Relaxed structures: Pm-3m Cu3Au(100) on I41/amd Mg2NF(001)

5 cells of Cu3Au(100) on 4 of Mg2NF(001), with [02-1] along [100]; the film is strained by −0.2% and −0.2% in the plane and +0.3% along its normal. The learned potential PET-MAD placed the film on the substrate, for up to three pairs of terminations. DFT then relaxed up to 6 Å on each side of the interface, with the rest of the substrate held and the rest of the film rigid, and the same atoms of each slab alone.

The interface (20 Au, 60 Cu, 32 F, 64 Mg and 32 N atoms), relaxed in r2SCAN+rVV10:
208
Lattice="8.3123 0 0 0 8.3123 0 0 0 48" pbc="T T F"
Mg 2.074 2.078 7.398
Mg 6.23 2.078 7.398
Mg 2.074 6.234 7.398
Mg 6.23 6.234 7.398
F 4.154 2.078 7.46
F 8.31 2.078 7.46
F 4.154 6.234 7.46
F 8.31 6.234 7.46
N 2.074 0 7.728
N 6.23 0 7.728
N 2.074 4.156 7.728
N 6.23 4.156 7.728
Mg 4.153 4.154 7.986
Mg 8.309 4.154 7.986
Mg 4.153 8.31 7.986
Mg 8.309 8.31 7.986
Mg 2.076 -0.001 9.825
Mg 6.232 -0.001 9.825
Mg 2.076 4.155 9.825
Mg 6.232 4.155 9.825
N 4.155 0 10.201
N 8.311 0 10.201
N 4.155 4.156 10.201
N 8.311 4.156 10.201
F 2.077 2.076 10.258
F 6.233 2.076 10.258
F 2.077 6.233 10.258
F 6.233 6.233 10.258
Mg 4.154 2.077 10.59
Mg 8.31 2.077 10.59
Mg 4.154 6.234 10.59
Mg 8.31 6.234 10.59
Mg 0 0 12.332
Mg 4.156 0 12.332
Mg 0 4.156 12.332
Mg 4.156 4.156 12.332
F 2.078 0 12.701
F 6.234 0 12.701
N 0 2.078 12.701
N 4.156 2.078 12.701
F 2.078 4.156 12.701
F 6.234 4.156 12.701
N 0 6.234 12.701
N 4.156 6.234 12.701
Mg 2.078 2.078 13.07
Mg 6.234 2.078 13.07
Mg 2.078 6.234 13.07
Mg 6.234 6.234 13.07
Mg 0 2.078 14.829
Mg 4.156 2.078 14.829
Mg 0 6.234 14.829
Mg 4.156 6.234 14.829
F 0 0 15.198
F 4.156 0 15.198
N 2.078 2.078 15.198
N 6.234 2.078 15.198
F 0 4.156 15.198
F 4.156 4.156 15.198
N 2.078 6.234 15.198
N 6.234 6.234 15.198
Mg 2.078 0 15.566
Mg 6.234 0 15.566
Mg 2.078 4.156 15.566
Mg 6.234 4.156 15.566
Mg 2.078 2.078 17.326
Mg 6.234 2.078 17.326
Mg 2.078 6.234 17.326
Mg 6.234 6.234 17.326
N 2.078 0 17.694
N 6.234 0 17.694
F 0 2.078 17.694
F 4.156 2.078 17.694
N 2.078 4.156 17.694
N 6.234 4.156 17.694
F 0 6.234 17.694
F 4.156 6.234 17.694
Mg 0 0 18.063
Mg 4.156 0 18.063
Mg 0 4.156 18.063
Mg 4.156 4.156 18.063
Mg 2.078 0 19.822
Mg 6.234 0 19.822
Mg 2.078 4.156 19.822
Mg 6.234 4.156 19.822
N 0 0 20.191
N 4.156 0 20.191
F 2.078 2.078 20.191
F 6.234 2.078 20.191
N 0 4.156 20.191
N 4.156 4.156 20.191
F 2.078 6.234 20.191
F 6.234 6.234 20.191
Mg 0 2.078 20.56
Mg 4.156 2.078 20.56
Mg 0 6.234 20.56
Mg 4.156 6.234 20.56
Mg 0.004 0.001 22.35
Mg 4.153 8.311 22.35
Mg 0.002 4.155 22.364
Mg 4.155 4.157 22.364
F 2.078 0.001 22.724
F 6.234 0.001 22.715
N 0.006 2.075 22.674
N 4.154 2.076 22.659
N 0.002 6.237 22.659
N 4.151 6.237 22.674
F 2.078 4.157 22.787
F 6.234 4.157 22.751
Mg 2.078 2.067 23.01
Mg 6.238 2.071 22.992
Mg 2.078 6.246 23.01
Mg 6.231 6.242 22.992
Mg 0.009 2.074 24.847
Mg 4.155 2.071 24.796
F 4.169 4.163 24.831
F 8.3 4.151 24.831
Mg 0.001 6.242 24.796
Mg 4.148 6.24 24.847
F 0.006 0.004 24.876
F 4.151 8.309 24.876
N 6.211 2.065 25.113
N 6.258 6.248 25.113
N 2.11 2.088 25.167
N 2.047 6.225 25.167
Mg 2.078 4.157 25.395
Mg 6.234 4.157 25.427
Mg 2.078 0 25.536
Mg 6.234 0.001 25.452
Cu 6.263 2.031 27.079
Cu 6.208 6.283 27.078
Cu 2.198 2.248 27.22
Cu 1.961 6.066 27.221
Cu 8.297 0.972 27.747
Cu 4.175 7.344 27.747
Cu 0.186 3.463 27.795
Cu 3.975 4.853 27.795
Cu 2.08 0.001 28.104
Cu 6.237 4.157 28.09
Cu 6.237 0.001 28.615
Au 2.081 4.158 29.357
Au 3.923 0.919 29.545
Au 0.238 7.397 29.546
Au 7.001 2.306 29.649
Au 5.473 6.009 29.649
Cu 1.307 1.703 29.691
Cu 4.574 3.383 29.736
Cu 7.9 4.933 29.735
Cu 2.854 6.612 29.691
Cu 2.081 0.002 31.439
Cu 7.924 0.789 31.516
Cu 2.914 2.526 31.472
Cu 0.443 3.303 31.474
Cu 6.237 4.158 31.499
Cu 3.719 5.013 31.474
Cu 1.247 5.789 31.472
Cu 4.55 7.527 31.515
Cu 5.394 1.671 31.561
Cu 7.08 6.645 31.561
Cu 6.237 0.002 33.403
Au 3.743 0.833 33.403
Cu 1.25 1.664 33.403
Au 7.068 2.495 33.403
Cu 4.574 3.327 33.403
Au 2.081 4.158 33.403
Cu 7.899 4.989 33.403
Au 5.406 5.82 33.403
Cu 2.912 6.652 33.403
Au 0.418 7.483 33.403
Cu 2.081 0.002 35.273
Cu 7.899 0.833 35.273
Cu 5.406 1.664 35.273
Cu 2.912 2.495 35.273
Cu 0.418 3.327 35.273
Cu 6.237 4.158 35.273
Cu 3.743 4.989 35.273
Cu 1.25 5.82 35.273
Cu 7.068 6.652 35.273
Cu 4.574 7.483 35.273
Cu 6.238 0.001 37.131
Au 3.743 0.832 37.12
Cu 1.25 1.664 37.131
Au 7.068 2.495 37.12
Cu 4.575 3.326 37.131
Au 2.081 4.157 37.12
Cu 7.9 4.989 37.131
Au 5.406 5.819 37.12
Cu 2.913 6.651 37.131
Au 0.418 7.482 37.12
Cu 2.082 0.001 38.986
Cu 7.906 0.833 38.986
Cu 5.407 1.663 38.986
Cu 2.919 2.496 38.986
Cu 0.42 3.325 38.986
Cu 6.244 4.158 38.986
Cu 3.745 4.988 38.986
Cu 1.256 5.821 38.986
Cu 7.07 6.65 38.986
Cu 4.581 7.483 38.986
Cu 1.253 1.662 40.713
Cu 4.578 3.324 40.713
Cu 7.903 4.987 40.713
Cu 2.916 6.649 40.713
Cu 6.241 8.311 40.713
Au 3.745 0.829 40.851
Au 7.07 2.492 40.851
Au 2.082 4.154 40.851
Au 5.407 5.817 40.851
Au 0.42 7.479 40.851

The strained slab of Pm-3m Cu3Au(100) alone (20 Au and 60 Cu atoms), relaxed in r2SCAN+rVV10:
80
Lattice="8.3123 0 0 0 8.3123 0 0 0 26.88" pbc="T T F"
Cu 2.085 0.011 6.848
Cu 7.904 0.842 6.848
Cu 5.41 1.673 6.848
Cu 2.916 2.504 6.848
Cu 0.423 3.335 6.848
Cu 6.241 4.167 6.848
Cu 3.748 4.998 6.848
Cu 1.254 5.829 6.848
Cu 7.073 6.66 6.848
Cu 4.579 7.492 6.848
Cu 6.241 0.011 8.662
Au 3.747 0.842 8.682
Cu 1.254 1.673 8.662
Au 7.072 2.505 8.682
Cu 4.579 3.336 8.662
Au 2.085 4.167 8.682
Cu 7.903 4.998 8.662
Au 5.41 5.83 8.682
Cu 2.916 6.661 8.662
Au 0.422 7.492 8.682
Cu 2.085 0.012 10.581
Cu 7.903 0.842 10.581
Cu 5.41 1.674 10.581
Cu 2.916 2.505 10.581
Cu 0.422 3.337 10.581
Cu 6.241 4.167 10.581
Cu 3.747 4.999 10.581
Cu 1.253 5.83 10.581
Cu 7.072 6.662 10.581
Cu 4.578 7.492 10.581
Cu 6.241 0.012 12.484
Au 3.748 0.843 12.484
Cu 1.254 1.674 12.484
Au 7.072 2.506 12.484
Cu 4.579 3.337 12.484
Au 2.085 4.168 12.484
Cu 7.904 4.999 12.484
Au 5.41 5.83 12.484
Cu 2.916 6.662 12.484
Au 0.423 7.493 12.484
Cu 2.085 0.012 14.353
Cu 7.904 0.843 14.353
Cu 5.41 1.674 14.353
Cu 2.916 2.506 14.353
Cu 0.423 3.337 14.353
Cu 6.241 4.168 14.353
Cu 3.748 4.999 14.353
Cu 1.254 5.83 14.353
Cu 7.072 6.662 14.353
Cu 4.579 7.493 14.353
Cu 6.242 0.011 16.212
Au 3.748 0.842 16.201
Cu 1.255 1.674 16.212
Au 7.072 2.505 16.201
Cu 4.58 3.336 16.212
Au 2.085 4.167 16.201
Cu 7.905 4.999 16.212
Au 5.41 5.83 16.201
Cu 2.917 6.661 16.212
Au 0.423 7.492 16.201
Cu 2.087 0.011 18.067
Cu 7.91 0.843 18.066
Cu 5.412 1.673 18.067
Cu 2.923 2.506 18.066
Cu 0.424 3.336 18.067
Cu 6.248 4.168 18.066
Cu 3.749 4.998 18.067
Cu 1.26 5.831 18.066
Cu 7.074 6.66 18.067
Cu 4.585 7.493 18.066
Cu 6.245 0.009 19.794
Cu 1.258 1.672 19.794
Cu 4.583 3.334 19.794
Cu 7.907 4.997 19.794
Cu 2.92 6.659 19.794
Au 3.749 0.839 19.931
Au 7.074 2.502 19.931
Au 2.087 4.164 19.931
Au 5.412 5.827 19.931
Au 0.424 7.489 19.931

The interface (20 Au, 60 Cu, 32 F, 64 Mg and 32 N atoms), relaxed in r2SCAN+rVV10:
208
Lattice="8.3123 0 0 0 8.3123 0 0 0 48" pbc="T T F"
Mg 2.074 2.078 7.4
Mg 6.23 2.078 7.4
Mg 2.074 6.234 7.4
Mg 6.23 6.234 7.4
F 4.154 2.078 7.461
F 8.31 2.078 7.461
F 4.154 6.234 7.461
F 8.31 6.234 7.461
N 2.074 0 7.73
N 6.23 0 7.73
N 2.074 4.156 7.73
N 6.23 4.156 7.73
Mg 4.153 4.154 7.988
Mg 8.309 4.154 7.988
Mg 4.153 8.31 7.988
Mg 8.309 8.31 7.988
Mg 2.076 -0.001 9.827
Mg 6.232 -0.001 9.827
Mg 2.076 4.155 9.827
Mg 6.232 4.155 9.827
N 4.155 0 10.203
N 8.311 0 10.203
N 4.155 4.156 10.203
N 8.311 4.156 10.203
F 2.077 2.076 10.26
F 6.233 2.076 10.26
F 2.077 6.233 10.26
F 6.233 6.233 10.26
Mg 4.154 2.077 10.592
Mg 8.31 2.077 10.592
Mg 4.154 6.234 10.592
Mg 8.31 6.234 10.592
Mg 0 0 12.334
Mg 4.156 0 12.334
Mg 0 4.156 12.334
Mg 4.156 4.156 12.334
F 2.078 0 12.703
F 6.234 0 12.703
N 0 2.078 12.703
N 4.156 2.078 12.703
F 2.078 4.156 12.703
F 6.234 4.156 12.703
N 0 6.234 12.703
N 4.156 6.234 12.703
Mg 2.078 2.078 13.071
Mg 6.234 2.078 13.071
Mg 2.078 6.234 13.071
Mg 6.234 6.234 13.071
Mg 0 2.078 14.831
Mg 4.156 2.078 14.831
Mg 0 6.234 14.831
Mg 4.156 6.234 14.831
F 0 0 15.199
F 4.156 0 15.199
N 2.078 2.078 15.199
N 6.234 2.078 15.199
F 0 4.156 15.199
F 4.156 4.156 15.199
N 2.078 6.234 15.199
N 6.234 6.234 15.199
Mg 2.078 0 15.568
Mg 6.234 0 15.568
Mg 2.078 4.156 15.568
Mg 6.234 4.156 15.568
Mg 2.078 2.078 17.327
Mg 6.234 2.078 17.327
Mg 2.078 6.234 17.327
Mg 6.234 6.234 17.327
N 2.078 0 17.696
N 6.234 0 17.696
F 0 2.078 17.696
F 4.156 2.078 17.696
N 2.078 4.156 17.696
N 6.234 4.156 17.696
F 0 6.234 17.696
F 4.156 6.234 17.696
Mg 0 0 18.065
Mg 4.156 0 18.065
Mg 0 4.156 18.065
Mg 4.156 4.156 18.065
Mg 2.078 0 19.824
Mg 6.234 0 19.824
Mg 2.078 4.156 19.824
Mg 6.234 4.156 19.824
N 0 0 20.193
N 4.156 0 20.193
F 2.078 2.078 20.193
F 6.234 2.078 20.193
N 0 4.156 20.193
N 4.156 4.156 20.193
F 2.078 6.234 20.193
F 6.234 6.234 20.193
Mg 0 2.078 20.561
Mg 4.156 2.078 20.561
Mg 0 6.234 20.561
Mg 4.156 6.234 20.561
Mg 4.162 4.154 22.35
Mg 4.166 0.001 22.366
Mg 8.305 0 22.366
Mg 8.31 4.159 22.35
N 0.005 2.089 22.645
N 4.154 6.225 22.645
F 6.236 0 22.665
N 4.143 2.086 22.664
F 6.236 4.157 22.675
N 0.016 6.228 22.665
F 2.08 0 22.789
F 2.08 4.157 22.892
Mg 2.074 2.07 22.994
Mg 6.228 2.084 22.973
Mg 2.086 6.244 22.995
Mg 6.244 6.229 22.974
F 4.181 0.002 24.728
F 8.293 8.311 24.73
Mg 4.158 2.068 24.839
Mg 8.285 2.081 24.776
Mg 0.004 6.247 24.84
Mg 4.188 6.231 24.776
F 4.143 4.137 24.856
F 0.018 4.178 24.856
N 6.237 2.086 25.106
N 6.237 6.229 25.108
N 2.036 2.056 25.161
N 2.127 6.259 25.162
Mg 2.081 0.001 25.322
Mg 2.08 4.158 25.3
Mg 6.236 0.002 25.469
Mg 6.238 4.156 25.45
Cu 1.47 1.781 27.219
Cu 2.713 6.545 27.226
Au 7.109 2.45 27.586
Au 5.391 5.878 27.58
Au 3.809 0.729 27.731
Au 0.377 7.598 27.733
Cu 4.571 3.304 27.897
Au 2.095 4.162 27.919
Cu 7.931 5.021 27.897
Cu 6.25 0.009 28.106
Cu 6.25 4.165 29.545
Cu 2.094 0.008 29.552
Cu 7.988 0.918 29.601
Cu 5.413 1.721 29.634
Cu 2.89 2.406 29.601
Cu 0.368 3.276 29.562
Cu 3.823 5.05 29.56
Cu 1.301 5.921 29.6
Cu 7.087 6.606 29.633
Cu 4.512 7.408 29.598
Cu 6.251 0.008 31.415
Au 3.758 0.818 31.506
Cu 1.267 1.678 31.499
Au 7.075 2.514 31.518
Cu 4.574 3.336 31.464
Au 2.095 4.164 31.452
Cu 7.928 4.992 31.463
Au 5.427 5.814 31.518
Cu 2.923 6.65 31.498
Au 0.432 7.509 31.506
Cu 2.095 0.008 33.399
Cu 7.913 0.839 33.399
Cu 5.42 1.67 33.399
Cu 2.926 2.501 33.399
Cu 0.432 3.333 33.399
Cu 6.251 4.164 33.399
Cu 3.757 4.995 33.399
Cu 1.264 5.826 33.399
Cu 7.082 6.658 33.399
Cu 4.588 7.489 33.399
Cu 6.251 0.008 35.268
Au 3.757 0.839 35.268
Cu 1.264 1.67 35.268
Au 7.082 2.501 35.268
Cu 4.588 3.333 35.268
Au 2.095 4.164 35.268
Cu 7.913 4.995 35.268
Au 5.42 5.826 35.268
Cu 2.926 6.658 35.268
Au 0.432 7.489 35.268
Cu 2.094 0.006 37.125
Cu 7.907 0.835 37.126
Cu 5.419 1.668 37.125
Cu 2.92 2.497 37.126
Cu 0.432 3.331 37.125
Cu 6.245 4.16 37.126
Cu 3.757 4.993 37.125
Cu 1.257 5.822 37.126
Cu 7.082 6.656 37.125
Cu 4.582 7.485 37.126
Cu 6.251 0.006 38.999
Au 3.759 0.838 38.99
Cu 1.264 1.669 38.999
Au 7.084 2.5 38.99
Cu 4.589 3.331 38.999
Au 2.096 4.162 38.99
Cu 7.914 4.994 38.999
Au 5.421 5.825 38.99
Cu 2.926 6.656 38.999
Au 0.434 7.487 38.99
Cu 2.096 0.003 40.803
Cu 7.915 0.836 40.803
Cu 5.421 1.665 40.803
Cu 2.928 2.498 40.803
Cu 0.434 3.328 40.803
Cu 6.252 4.161 40.803
Cu 3.759 4.99 40.803
Cu 1.265 5.823 40.803
Cu 7.084 6.653 40.803
Cu 4.59 7.486 40.803

The strained slab of Pm-3m Cu3Au(100) alone (20 Au and 60 Cu atoms), relaxed in r2SCAN+rVV10:
80
Lattice="8.3123 0 0 0 8.3123 0 0 0 26.88" pbc="T T F"
Au 3.76 0.842 6.849
Au 7.085 2.504 6.849
Au 2.098 4.167 6.849
Au 5.423 5.829 6.849
Au 0.436 7.492 6.849
Cu 6.254 0.011 6.962
Cu 1.267 1.673 6.962
Cu 4.592 3.336 6.962
Cu 7.917 4.998 6.962
Cu 2.929 6.66 6.962
Cu 2.098 0.011 8.717
Cu 7.917 0.842 8.718
Cu 5.423 1.673 8.717
Cu 2.929 2.505 8.718
Cu 0.436 3.336 8.717
Cu 6.254 4.167 8.718
Cu 3.76 4.998 8.717
Cu 1.267 5.83 8.718
Cu 7.085 6.66 8.717
Cu 4.592 7.492 8.718
Cu 6.254 0.011 10.593
Au 3.76 0.843 10.629
Cu 1.267 1.674 10.593
Au 7.085 2.505 10.629
Cu 4.592 3.336 10.593
Au 2.098 4.168 10.629
Cu 7.917 4.999 10.593
Au 5.423 5.83 10.629
Cu 2.929 6.661 10.593
Au 0.435 7.492 10.629
Cu 2.098 0.012 12.526
Cu 7.917 0.843 12.526
Cu 5.423 1.674 12.526
Cu 2.929 2.505 12.526
Cu 0.435 3.337 12.526
Cu 6.254 4.168 12.526
Cu 3.76 4.999 12.526
Cu 1.267 5.83 12.526
Cu 7.085 6.662 12.526
Cu 4.592 7.493 12.526
Cu 6.254 0.012 14.396
Au 3.76 0.843 14.396
Cu 1.267 1.674 14.396
Au 7.085 2.505 14.396
Cu 4.592 3.337 14.396
Au 2.098 4.168 14.396
Cu 7.917 4.999 14.396
Au 5.423 5.83 14.396
Cu 2.929 6.662 14.396
Au 0.435 7.493 14.396
Cu 2.098 0.01 16.253
Cu 7.91 0.839 16.253
Cu 5.422 1.672 16.253
Cu 2.923 2.501 16.253
Cu 0.435 3.335 16.253
Cu 6.248 4.164 16.253
Cu 3.76 4.997 16.253
Cu 1.26 5.826 16.253
Cu 7.085 6.66 16.253
Cu 4.585 7.489 16.253
Cu 6.255 0.01 18.126
Au 3.762 0.842 18.118
Cu 1.267 1.673 18.126
Au 7.087 2.504 18.118
Cu 4.592 3.335 18.126
Au 2.099 4.167 18.118
Cu 7.917 4.998 18.126
Au 5.424 5.829 18.118
Cu 2.93 6.66 18.126
Au 0.437 7.491 18.118
Cu 2.099 0.007 19.93
Cu 7.918 0.84 19.931
Cu 5.424 1.669 19.93
Cu 2.931 2.502 19.931
Cu 0.437 3.332 19.93
Cu 6.255 4.165 19.931
Cu 3.762 4.994 19.93
Cu 1.268 5.827 19.931
Cu 7.087 6.657 19.93
Cu 4.593 7.49 19.931
